Relaxed structures: Cmcm CaPtO3(110) on Fm-3m CaF2(110)

1 cell of CaPtO3(110) on 2 of CaF2(110), with [1-10] along [001]; the film is strained by +5.0% and +4.3% in the plane and −2.0% along its normal. The learned potential PET-MAD placed the film on the substrate, for up to three pairs of terminations. DFT then relaxed up to 6 Å on each side of the interface, with the rest of the substrate held and the rest of the film rigid, and the same atoms of each slab alone.

The interface (36 Ca, 40 F, 48 O and 16 Pt atoms), relaxed in r2SCAN+rVV10:
140
Lattice="0 5.4269 0 -7.6747 0 0 0 0 56" pbc="T T F"
F -7.672 1.426 6.73
F -3.835 1.426 6.73
F -7.671 4 6.738
F -3.834 4 6.738
Ca -5.753 2.713 6.918
Ca -1.916 2.713 6.918
Ca -7.673 0 8.589
Ca -3.836 0 8.589
F -5.754 1.349 8.693
F -1.917 1.349 8.693
F -5.754 4.078 8.694
F -1.916 4.078 8.694
F -7.673 1.355 10.576
F -3.836 1.355 10.576
Ca -5.755 2.713 10.612
Ca -1.918 2.713 10.612
F -7.674 4.071 10.577
F -3.836 4.071 10.577
Ca -3.837 0 12.506
Ca 0 0 12.506
F -5.756 1.357 12.506
F -1.919 1.357 12.506
F -5.756 4.07 12.506
F -1.919 4.07 12.506
F -3.837 1.357 14.425
F 0 1.357 14.425
Ca -5.756 2.713 14.425
Ca -1.919 2.713 14.425
F -3.837 4.07 14.425
F 0 4.07 14.425
Ca -3.837 0 16.343
Ca 0 0 16.343
F -5.756 1.357 16.343
F -1.919 1.357 16.343
F -5.756 4.07 16.343
F -1.919 4.07 16.343
F -3.837 1.357 18.262
F 0 1.357 18.262
Ca -5.756 2.713 18.262
Ca -1.919 2.713 18.262
F -3.837 4.07 18.262
F 0 4.07 18.262
Ca -3.852 0 20.147
F -5.772 1.367 20.086
F -5.8 4.075 20.163
F -1.928 4.068 20.175
F -1.883 1.349 20.256
Ca -7.672 5.387 20.262
Ca -5.793 2.687 21.997
F -3.893 4.022 21.953
F -4.036 1.325 22.118
Ca -2.105 2.647 22.148
F -0.117 3.683 22.135
F -6.934 0.789 22.362
F -1.779 0.761 23.23
Ca -3.765 5.319 23.859
F -5.571 3.788 24.039
Ca -0.194 4.919 24.127
F -2.192 3.745 24.151
F -6.668 1.007 25.284
O -3.791 1.27 25.587
Ca -5.466 2.755 26.104
O -7.46 3.928 26.18
O -1.24 0.794 26.736
Pt -7 0.159 27.163
Pt -3.207 0.305 27.173
O -5.034 4.844 27.245
Ca -1.12 2.867 27.617
O -6.54 1.944 28.167
O -3.336 1.966 28.241
O -7.214 4.889 28.998
O -2.708 4.862 29.018
Ca -4.956 3.688 29.271
O -1.105 1.931 29.78
Pt -6.864 1.198 30.043
Pt -3.023 1.189 30.06
O -4.948 0.423 30.233
Ca -1.14 4.061 30.679
O -6.515 2.939 31.08
O -3.367 2.946 31.092
O -7.216 0.461 31.905
O -2.701 0.469 31.908
Ca -4.94 4.717 32.252
O -1.102 2.979 32.74
Pt -6.86 2.209 32.959
Pt -3.023 2.212 32.96
O -4.944 1.442 33.181
Ca -1.099 5.13 33.668
O -6.503 3.956 34.014
O -3.347 3.953 34.01
O -7.216 1.464 34.838
O -2.701 1.472 34.841
Ca -4.94 0.292 35.185
O -1.102 3.982 35.673
Pt -6.86 3.212 35.892
Pt -3.023 3.214 35.893
O -4.944 2.445 36.114
Ca -1.099 0.706 36.602
O -6.503 4.959 36.947
O -3.347 4.955 36.943
O -7.216 2.466 37.771
O -2.701 2.475 37.774
Ca -4.94 1.295 38.118
O -1.102 4.985 38.606
Pt -6.86 4.214 38.826
Pt -3.023 4.217 38.826
O -4.944 3.448 39.047
Ca -1.099 1.709 39.534
O -6.503 0.534 39.88
O -3.347 0.531 39.876
O -7.216 3.469 40.704
O -2.701 3.477 40.707
Ca -4.94 2.298 41.051
O -1.102 0.56 41.539
Pt -6.86 5.217 41.759
Pt -3.023 5.219 41.759
O -4.944 4.45 41.98
Ca -1.099 2.711 42.468
O -6.503 1.537 42.813
O -3.347 1.534 42.809
O -7.216 4.472 43.637
O -2.701 4.48 43.64
Ca -4.881 3.379 44.056
O -1.11 1.571 44.477
Pt -6.866 0.801 44.681
Pt -3.024 0.831 44.673
O -4.946 0.09 44.952
Ca -1.153 3.745 45.411
O -6.579 2.551 45.645
O -3.309 2.591 45.728
O -2.686 0.103 46.529
O -7.099 0.186 46.616
Ca -4.905 4.731 47.161
O -0.935 2.747 47.505
Pt -2.723 1.787 47.617
Pt -6.586 2.086 47.574
O -4.738 1.378 47.998
Ca -0.567 4.844 48.494
O -6.282 3.652 48.634
O -2.058 0.939 49.18

The strained slab of Cmcm CaPtO3(110) alone (16 Ca, 48 O and 16 Pt atoms), relaxed in r2SCAN+rVV10:
80
Lattice="0 5.4269 0 -7.6747 0 0 0 0 38.4" pbc="T T F"
O -3.425 0.773 7.692
O -7.244 3.408 7.95
Ca -5.168 2.157 8.354
O -1.213 0.06 8.636
Pt -7.036 4.932 9.018
Pt -3.136 4.94 8.983
Ca -1.25 2.216 9.126
O -5.051 4.327 9.056
O -6.702 1.491 9.832
O -3.498 2.252 10.102
O -2.763 4.971 10.909
O -7.161 4.763 10.98
Ca -4.978 3.654 11.23
O -1.161 1.887 11.47
Pt -6.922 1.132 11.821
Pt -3.098 1.264 11.819
O -4.998 0.46 12.049
Ca -1.179 3.967 12.435
O -6.585 2.915 12.86
O -3.404 2.987 12.9
O -7.252 0.491 13.705
O -2.737 0.499 13.708
Ca -4.976 4.746 14.051
O -1.139 3.009 14.54
Pt -6.896 2.238 14.759
Pt -3.059 2.241 14.759
O -4.98 1.472 14.98
Ca -1.136 5.16 15.468
O -6.54 3.986 15.813
O -3.383 3.982 15.81
O -7.252 1.493 16.638
O -2.737 1.502 16.641
Ca -4.976 0.322 16.984
O -1.139 4.012 17.473
Pt -6.896 3.241 17.692
Pt -3.059 3.244 17.692
O -4.98 2.475 17.913
Ca -1.136 0.736 18.401
O -6.54 4.988 18.746
O -3.383 4.985 18.743
O -7.252 2.496 19.571
O -2.737 2.504 19.574
Ca -4.976 1.325 19.918
O -1.139 5.014 20.406
Pt -6.896 4.244 20.625
Pt -3.059 4.246 20.625
O -4.98 3.477 20.846
Ca -1.136 1.738 21.334
O -6.54 0.564 21.679
O -3.383 0.561 21.676
O -7.252 3.498 22.504
O -2.737 3.507 22.507
Ca -4.976 2.327 22.851
O -1.139 0.59 23.339
Pt -6.896 5.246 23.558
Pt -3.059 5.249 23.558
O -4.98 4.48 23.779
Ca -1.136 2.741 24.267
O -6.54 1.567 24.612
O -3.383 1.563 24.609
O -7.252 4.501 25.437
O -2.737 4.51 25.44
Ca -4.917 3.409 25.856
O -1.147 1.6 26.277
Pt -6.902 0.831 26.481
Pt -3.061 0.861 26.472
O -4.983 0.12 26.751
Ca -1.189 3.774 27.211
O -6.616 2.58 27.445
O -3.346 2.62 27.528
O -2.722 0.132 28.329
O -7.135 0.215 28.416
Ca -4.942 4.76 28.96
O -0.972 2.777 29.305
Pt -2.76 1.817 29.416
Pt -6.622 2.115 29.374
O -4.775 1.408 29.797
Ca -0.603 4.873 30.294
O -6.318 3.682 30.434
O -2.094 0.968 30.98

The interface (36 Ca, 40 F, 48 O and 16 Pt atoms), relaxed in r2SCAN+rVV10:
140
Lattice="0 5.4269 0 -7.6747 0 0 0 0 56" pbc="T T F"
F -7.672 1.426 6.995
F -3.835 1.426 6.995
F -7.671 4 7.003
F -3.834 4 7.003
Ca -5.753 2.713 7.183
Ca -1.916 2.713 7.183
Ca -7.673 0 8.854
Ca -3.836 0 8.854
F -5.754 1.349 8.957
F -1.917 1.349 8.957
F -5.754 4.078 8.959
F -1.916 4.078 8.959
F -7.673 1.355 10.841
F -3.836 1.355 10.841
F -7.674 4.071 10.842
F -3.836 4.071 10.842
Ca -5.755 2.713 10.877
Ca -1.918 2.713 10.877
Ca -3.837 0 12.771
Ca 0 0 12.771
F -5.756 1.357 12.771
F -1.919 1.357 12.771
F -5.756 4.07 12.771
F -1.919 4.07 12.771
F -3.837 1.357 14.689
F 0 1.357 14.689
Ca -5.756 2.713 14.689
Ca -1.919 2.713 14.689
F -3.837 4.07 14.689
F 0 4.07 14.689
Ca -3.837 0 16.608
Ca 0 0 16.608
F -5.756 1.357 16.608
F -1.919 1.357 16.608
F -5.756 4.07 16.608
F -1.919 4.07 16.608
F -3.837 1.357 18.527
F 0 1.357 18.527
Ca -5.756 2.713 18.527
Ca -1.919 2.713 18.527
F -3.837 4.07 18.527
F 0 4.07 18.527
F -1.917 1.362 20.432
F -5.754 4.062 20.441
F -1.918 4.066 20.441
Ca -3.826 5.419 20.433
Ca -0.01 5.418 20.433
F -5.759 1.335 20.473
F -3.805 4.041 22.324
F -0.022 4.032 22.321
F -3.737 1.336 22.38
F -0.106 1.329 22.395
Ca -5.751 2.678 22.381
Ca -1.92 2.727 22.402
F -5.745 4.052 24.128
F -5.753 1.276 24.156
Ca -7.564 5.36 24.195
Ca -3.923 5.378 24.199
F -1.906 4.155 24.31
F -1.961 1.489 24.788
O -7.479 4.517 26.379
O -4.014 4.516 26.382
Ca -1.916 3.276 26.477
O -5.745 1.178 27.114
Pt -7.653 0.613 27.51
Pt -3.836 0.615 27.509
Ca -5.745 3.359 27.559
O -1.908 5.361 27.641
O -3.498 2.532 28.378
O -0.315 2.531 28.375
O -7.407 0.234 29.413
O -4.089 0.232 29.41
Ca -1.907 4.329 29.634
O -5.746 2.69 29.952
Pt -3.819 1.979 30.323
Pt 0 1.982 30.323
O -1.91 1.219 30.551
Ca -5.744 4.754 30.937
O -3.493 3.745 31.358
O -0.314 3.751 31.357
O -7.336 1.299 32.199
O -4.176 1.291 32.196
Ca -1.9 0.12 32.543
O -5.737 3.809 33.031
Pt -7.658 3.041 33.251
Pt -3.82 3.039 33.251
O -1.904 2.272 33.472
Ca -5.734 0.533 33.96
O -3.463 4.786 34.305
O -0.307 4.783 34.302
O -7.336 2.302 35.132
O -4.176 2.293 35.129
Ca -1.9 1.122 35.476
O -5.737 4.812 35.964
Pt -7.658 4.044 36.184
Pt -3.82 4.041 36.184
O -1.904 3.275 36.405
Ca -5.734 1.536 36.893
O -3.463 0.361 37.238
O -0.307 0.358 37.235
O -7.336 3.304 38.066
O -4.176 3.296 38.062
Ca -1.9 2.125 38.409
O -5.737 0.387 38.897
Pt -7.658 5.046 39.117
Pt -3.82 5.044 39.117
O -1.904 4.277 39.338
Ca -5.734 2.538 39.826
O -3.463 1.364 40.171
O -0.307 1.361 40.168
O -7.336 4.307 40.999
O -4.176 4.299 40.995
Ca -1.9 3.127 41.342
O -5.737 1.39 41.831
Pt -3.82 0.62 42.05
Pt -7.658 0.622 42.05
O -1.904 5.28 42.271
Ca -5.734 3.541 42.759
O -3.463 2.367 43.104
O -0.307 2.364 43.101
O -7.336 5.31 43.932
O -4.176 5.301 43.929
Ca -1.905 4.294 44.367
O -5.743 2.393 44.738
Pt -3.832 1.648 44.989
Pt -7.653 1.651 44.989
O -1.906 0.942 45.353
Ca -5.748 4.645 45.597
O -3.567 3.404 45.908
O -0.243 3.409 45.906
O -7.353 1.138 46.941
O -4.15 1.132 46.935
O -5.754 3.72 47.648
Ca -1.912 0.326 47.749
Pt -3.789 3.098 47.852
Pt -0.043 3.101 47.851
O -1.915 2.517 48.268
Ca -5.752 0.339 48.558
O -3.663 4.635 48.949
O -0.167 4.633 48.955

The strained slab of Cmcm CaPtO3(110) alone (16 Ca, 48 O and 16 Pt atoms), relaxed in r2SCAN+rVV10:
80
Lattice="0 5.4269 0 -7.6747 0 0 0 0 35.84" pbc="T T F"
O -7.489 4.4 6.659
O -3.991 4.399 6.659
Ca -1.902 3.246 7.043
O -5.74 1.088 7.319
Pt -7.623 0.502 7.74
Pt -3.857 0.501 7.74
Ca -5.74 3.261 7.853
O -1.903 5.295 7.96
O -3.505 2.467 8.634
O -0.299 2.467 8.632
O -7.398 0.197 9.677
O -4.084 0.195 9.676
Ca -1.901 4.373 9.994
O -5.74 2.65 10.219
Pt -7.667 1.946 10.585
Pt -3.814 1.944 10.585
O -1.904 1.199 10.833
Ca -5.738 4.723 11.202
O -3.491 3.717 11.632
O -0.303 3.722 11.63
O -7.329 1.279 12.474
O -4.169 1.271 12.471
Ca -1.893 0.1 12.818
O -5.73 3.789 13.306
Pt -7.651 3.021 13.525
Pt -3.813 3.018 13.525
O -1.897 2.252 13.746
Ca -5.727 0.513 14.234
O -3.456 4.766 14.579
O -0.3 4.763 14.576
O -7.329 2.282 15.407
O -4.169 2.273 15.404
Ca -1.893 1.102 15.751
O -5.73 4.792 16.239
Pt -7.651 4.024 16.458
Pt -3.813 4.021 16.458
O -1.897 3.255 16.68
Ca -5.727 1.516 17.167
O -3.456 0.341 17.512
O -0.3 0.338 17.509
O -7.329 3.284 18.34
O -4.169 3.276 18.337
Ca -1.893 2.105 18.684
O -5.73 0.367 19.172
Pt -7.651 5.026 19.391
Pt -3.813 5.024 19.391
O -1.897 4.257 19.613
Ca -5.727 2.518 20.1
O -3.456 1.344 20.445
O -0.3 1.341 20.442
O -7.329 4.287 21.273
O -4.169 4.279 21.27
Ca -1.893 3.107 21.617
O -5.73 1.37 22.105
Pt -7.651 0.602 22.324
Pt -3.813 0.599 22.324
O -1.897 5.26 22.546
Ca -5.727 3.521 23.033
O -3.456 2.346 23.378
O -0.3 2.344 23.375
O -7.329 5.29 24.206
O -4.169 5.281 24.203
Ca -1.898 4.274 24.642
O -5.736 2.373 25.012
Pt -7.646 1.631 25.264
Pt -3.825 1.628 25.264
O -1.899 0.922 25.628
Ca -5.741 4.625 25.871
O -3.56 3.384 26.183
O -0.236 3.389 26.181
O -7.346 1.118 27.215
O -4.143 1.112 27.209
O -5.747 3.7 27.922
Ca -1.905 0.305 28.023
Pt -3.782 3.077 28.126
Pt -0.035 3.081 28.125
O -1.908 2.497 28.543
Ca -5.745 0.319 28.832
O -3.656 4.615 29.224
O -0.16 4.613 29.23
